Relaxed structures: F-43m AlP(110) on I4/mmm Ba2SnO4(001)

5 cells of AlP(110) on 6 of Ba2SnO4(001), with [1-11] along [2-10]; the film is strained by +1.8% and −4.1% in the plane and +0.2% along its normal. The learned potential PET-MAD placed the film on the substrate, for up to three pairs of terminations. DFT then relaxed up to 6 Å on each side of the interface, with the rest of the substrate held and the rest of the film rigid, and the same atoms of each slab alone.

The interface (50 Al, 36 Ba, 72 O, 50 P and 18 Sn atoms), relaxed in r2SCAN+rVV10:
226
Lattice="4.1438 8.2876 0 -8.2876 8.2876 0 0 0 51.2" pbc="T T F"
O -0.004 0.003 6.539
O -4.148 4.147 6.539
O -0.004 4.147 6.539
O -4.148 8.291 6.539
O -0.004 8.291 6.539
O -4.148 12.435 6.539
Ba -2.071 2.072 6.637
Ba -6.215 6.216 6.637
Ba -2.071 6.216 6.637
Ba 2.072 6.216 6.637
Ba -6.215 10.36 6.637
Ba -2.071 10.36 6.637
O -0.002 2.074 8.582
O -2.075 4.144 8.581
Sn -0.004 4.145 8.579
O 2.069 4.144 8.581
O -4.146 6.217 8.582
O -0.002 6.217 8.582
O -6.219 8.288 8.581
Sn -4.147 8.289 8.579
O -2.075 8.288 8.581
Sn -0.004 8.289 8.579
O 2.069 8.288 8.581
Sn 4.14 8.289 8.579
O -4.146 10.361 8.582
O -0.002 10.361 8.582
Sn -4.147 12.432 8.579
O -2.075 12.432 8.581
Sn -0.004 12.433 8.579
O -4.146 14.505 8.582
Ba -2.076 6.215 10.524
Ba 2.067 6.215 10.524
Ba -6.22 10.359 10.524
Ba -2.076 10.359 10.524
Ba 2.068 10.359 10.524
Ba -2.076 14.503 10.524
O -0.001 0.005 10.648
O -4.145 4.149 10.648
O -0.001 4.149 10.648
O -4.145 8.293 10.648
O -0.001 8.293 10.648
O -4.145 12.436 10.648
O -2.072 2.072 13.144
O -6.216 6.216 13.144
O -2.072 6.216 13.144
O 2.072 6.216 13.144
O -6.216 10.36 13.144
O -2.072 10.36 13.144
Ba 0 0 13.269
Ba -4.144 4.144 13.269
Ba 0 4.144 13.269
Ba -4.144 8.288 13.269
Ba 0 8.288 13.269
Ba -4.144 12.431 13.269
Sn -2.072 2.072 15.215
O 0 2.072 15.215
O -2.072 4.144 15.215
O 2.072 4.144 15.215
Sn -6.216 6.216 15.215
O -4.144 6.216 15.215
Sn -2.072 6.216 15.215
O 0 6.216 15.215
Sn 2.072 6.216 15.215
O -6.216 8.288 15.215
O -2.072 8.288 15.215
O 2.072 8.288 15.215
Sn -6.216 10.36 15.215
O -4.144 10.36 15.215
Sn -2.072 10.36 15.215
O 0 10.36 15.215
O -2.072 12.431 15.215
O -4.144 14.503 15.215
Ba 0 0 17.161
Ba -4.144 4.144 17.161
Ba 0 4.144 17.161
Ba -4.144 8.288 17.161
Ba 0 8.288 17.161
Ba -4.144 12.431 17.161
O -2.072 2.072 17.286
O -6.216 6.216 17.286
O -2.072 6.216 17.286
O 2.072 6.216 17.286
O -6.216 10.36 17.286
O -2.072 10.36 17.286
O 0.038 8.297 19.717
O -0.008 4.262 19.809
O -4.035 8.33 19.773
O 3.979 8.271 19.796
O 0.02 12.296 19.818
O -4.13 12.41 19.785
Ba -2.047 2.104 19.919
Ba -2.095 6.179 19.918
Ba 2.109 6.184 19.912
Ba -6.207 10.376 19.926
Ba -2.105 10.392 19.93
Ba -2.093 14.484 19.926
O -4.147 6.208 21.719
O -6.23 8.29 21.703
Sn 0.003 8.296 21.705
O -0.021 2.079 21.772
Sn -4.149 8.278 21.827
O -6.205 12.432 21.811
O -2.068 12.437 21.833
O -4.15 14.503 21.826
O -2.058 4.128 21.853
Sn 0.018 4.161 21.876
Sn 4.116 8.294 21.855
O -4.151 10.351 21.877
Sn -4.128 12.419 21.873
Sn -0.006 12.412 21.885
O 0.001 6.293 22.045
O -2.007 8.298 21.96
O 1.985 8.291 22.1
O 0.014 10.282 22.092
Ba -6.213 6.241 23.849
O -4.257 8.196 23.828
O -8.204 8.314 23.848
Ba -6.202 10.258 23.846
Ba -1.946 2.274 23.929
O 0.058 4.03 23.88
O -4.114 4.248 23.875
Ba 2.192 6.069 23.9
Ba -2.192 6.256 23.879
O -4.159 12.492 23.902
Ba -2.159 10.339 24.058
O -1.02 8.311 25.274
Al -0.72 7.682 26.833
P -7.493 8.806 26.934
P -4.257 10.489 26.938
P -0.949 12.139 26.902
P -1.689 5.479 26.983
P 1.586 7.15 26.982
Al -3.865 5.674 27.55
Al 2.755 8.969 27.612
Al -3.117 12.36 27.576
Al -6.407 10.675 27.669
P -1.347 8.863 28.891
Al -3.619 9.352 28.935
Al -0.41 10.991 28.928
P -2.225 2.313 29.036
Al -1.202 4.427 28.983
Al 2.096 6.088 28.983
P -4.681 7.261 29.042
Al -6.965 7.719 28.976
P 1.091 3.979 29.114
P -3.89 13.925 29.082
Al -0.79 7.735 30.91
P -7.593 8.905 30.95
P -4.255 10.546 30.927
P -0.948 12.204 30.932
P -1.784 5.606 30.965
Al -4.082 6.033 30.99
P 1.512 7.261 30.965
Al 2.531 9.366 30.981
Al -6.554 11.006 31.012
Al -3.244 12.664 30.995
P -2.208 2.292 32.903
P 1.107 3.95 32.903
Al -1.189 4.394 32.904
Al 2.126 6.051 32.904
P -4.694 7.265 32.903
Al -6.99 7.709 32.904
P -1.38 8.922 32.903
Al -3.675 9.367 32.904
Al -0.36 11.024 32.904
P -3.866 13.895 32.903
P -1.794 5.607 34.838
Al -4.089 6.051 34.838
P 1.521 7.265 34.838
Al -0.774 7.709 34.838
P -7.595 8.922 34.838
Al 2.541 9.367 34.838
P -4.28 10.58 34.838
Al -6.576 11.024 34.838
P -0.965 12.237 34.838
Al -3.261 12.681 34.838
P -2.208 2.292 36.773
P 1.107 3.95 36.773
Al -1.189 4.394 36.773
Al 2.126 6.051 36.773
P -4.694 7.265 36.773
Al -6.99 7.709 36.773
P -1.38 8.922 36.773
Al -3.675 9.367 36.773
Al -0.36 11.024 36.773
P -3.866 13.895 36.773
P -1.794 5.607 38.707
Al -4.089 6.051 38.708
P 1.521 7.265 38.707
Al -0.774 7.709 38.708
P -7.595 8.922 38.707
Al 2.541 9.367 38.708
P -4.28 10.58 38.707
Al -6.576 11.024 38.708
P -0.965 12.237 38.707
Al -3.261 12.681 38.708
Al -1.179 4.382 40.616
Al 2.136 6.04 40.616
Al -6.981 7.697 40.616
Al -3.665 9.355 40.616
Al -0.35 11.012 40.616
P -2.196 2.272 40.657
P 1.119 3.93 40.657
P -4.683 7.245 40.657
P -1.367 8.902 40.657
P -3.854 13.875 40.657
P -1.795 5.611 42.549
P 1.52 7.268 42.549
P -7.596 8.925 42.549
P -4.281 10.583 42.549
P -0.966 12.241 42.549
Al -4.09 6.059 42.656
Al -0.776 7.716 42.656
Al 2.54 9.374 42.656
Al -6.577 11.031 42.656
Al -3.262 12.689 42.656
Al -1 4.026 44.048
Al 2.315 5.684 44.048
Al -6.802 7.341 44.048
Al -3.487 8.999 44.048
Al -0.172 10.656 44.048
P -2.141 2.16 44.686
P 1.174 3.818 44.686
P -4.627 7.133 44.686
P -1.312 8.79 44.686
P -3.798 13.763 44.686

The strained slab of F-43m AlP(110) alone (50 Al and 50 P atoms), relaxed in r2SCAN+rVV10:
100
Lattice="4.1438 8.2876 0 -8.2876 8.2876 0 0 0 32" pbc="T T F"
P -1.731 5.473 7.1
P 1.583 7.131 7.1
P -7.533 8.789 7.1
P -4.218 10.446 7.1
P -0.902 12.104 7.1
Al -3.912 5.691 7.737
Al -0.598 7.349 7.736
Al 2.717 9.006 7.736
Al -6.399 10.664 7.736
Al -3.083 12.322 7.736
Al -1.198 4.405 9.134
Al 2.118 6.063 9.134
Al -6.999 7.721 9.134
Al -3.684 9.378 9.134
Al -0.369 11.035 9.134
P -2.215 2.297 9.245
P 1.1 3.954 9.245
P -4.702 7.269 9.245
P -1.386 8.927 9.245
P -3.873 13.899 9.245
P -1.786 5.582 11.139
P 1.529 7.24 11.139
P -7.587 8.897 11.139
P -4.272 10.554 11.139
P -0.957 12.212 11.139
Al -4.086 6.039 11.184
Al -0.771 7.696 11.184
Al 2.544 9.354 11.184
Al -6.573 11.011 11.183
Al -3.257 12.669 11.184
P -2.212 2.29 13.099
P 1.103 3.947 13.099
Al -1.192 4.392 13.099
Al 2.123 6.049 13.099
P -4.698 7.262 13.099
Al -6.994 7.707 13.099
P -1.383 8.92 13.099
Al -3.679 9.364 13.099
Al -0.364 11.022 13.099
P -3.869 13.893 13.099
P -1.797 5.605 15.034
Al -4.093 6.049 15.034
P 1.518 7.262 15.034
Al -0.778 7.707 15.034
P -7.599 8.92 15.034
Al 2.537 9.364 15.034
P -4.284 10.577 15.034
Al -6.579 11.022 15.034
P -0.969 12.235 15.034
Al -3.264 12.679 15.034
P -2.212 2.29 16.968
P 1.103 3.947 16.968
Al -1.192 4.392 16.969
Al 2.123 6.049 16.969
P -4.698 7.262 16.968
Al -6.994 7.707 16.969
P -1.383 8.92 16.968
Al -3.679 9.364 16.969
Al -0.364 11.022 16.969
P -3.869 13.893 16.968
P -1.797 5.605 18.903
Al -4.093 6.049 18.904
P 1.518 7.262 18.903
Al -0.778 7.707 18.904
P -7.599 8.92 18.903
Al 2.537 9.364 18.904
P -4.284 10.577 18.903
Al -6.579 11.022 18.904
P -0.969 12.235 18.903
Al -3.264 12.679 18.904
Al -1.183 4.38 20.812
Al 2.132 6.037 20.812
Al -6.984 7.695 20.812
Al -3.669 9.352 20.812
Al -0.354 11.01 20.812
P -2.2 2.27 20.853
P 1.115 3.928 20.853
P -4.686 7.242 20.853
P -1.371 8.9 20.853
P -3.857 13.873 20.853
P -1.799 5.608 22.745
P 1.517 7.266 22.745
P -7.6 8.923 22.745
P -4.285 10.581 22.745
P -0.97 12.238 22.745
Al -4.094 6.056 22.852
Al -0.779 7.714 22.852
Al 2.536 9.371 22.852
Al -6.58 11.029 22.852
Al -3.265 12.687 22.852
Al -1.004 4.024 24.244
Al 2.311 5.681 24.244
Al -6.805 7.339 24.244
Al -3.49 8.996 24.244
Al -0.175 10.654 24.244
P -2.144 2.158 24.882
P 1.171 3.816 24.882
P -4.631 7.131 24.882
P -1.316 8.788 24.882
P -3.802 13.761 24.882
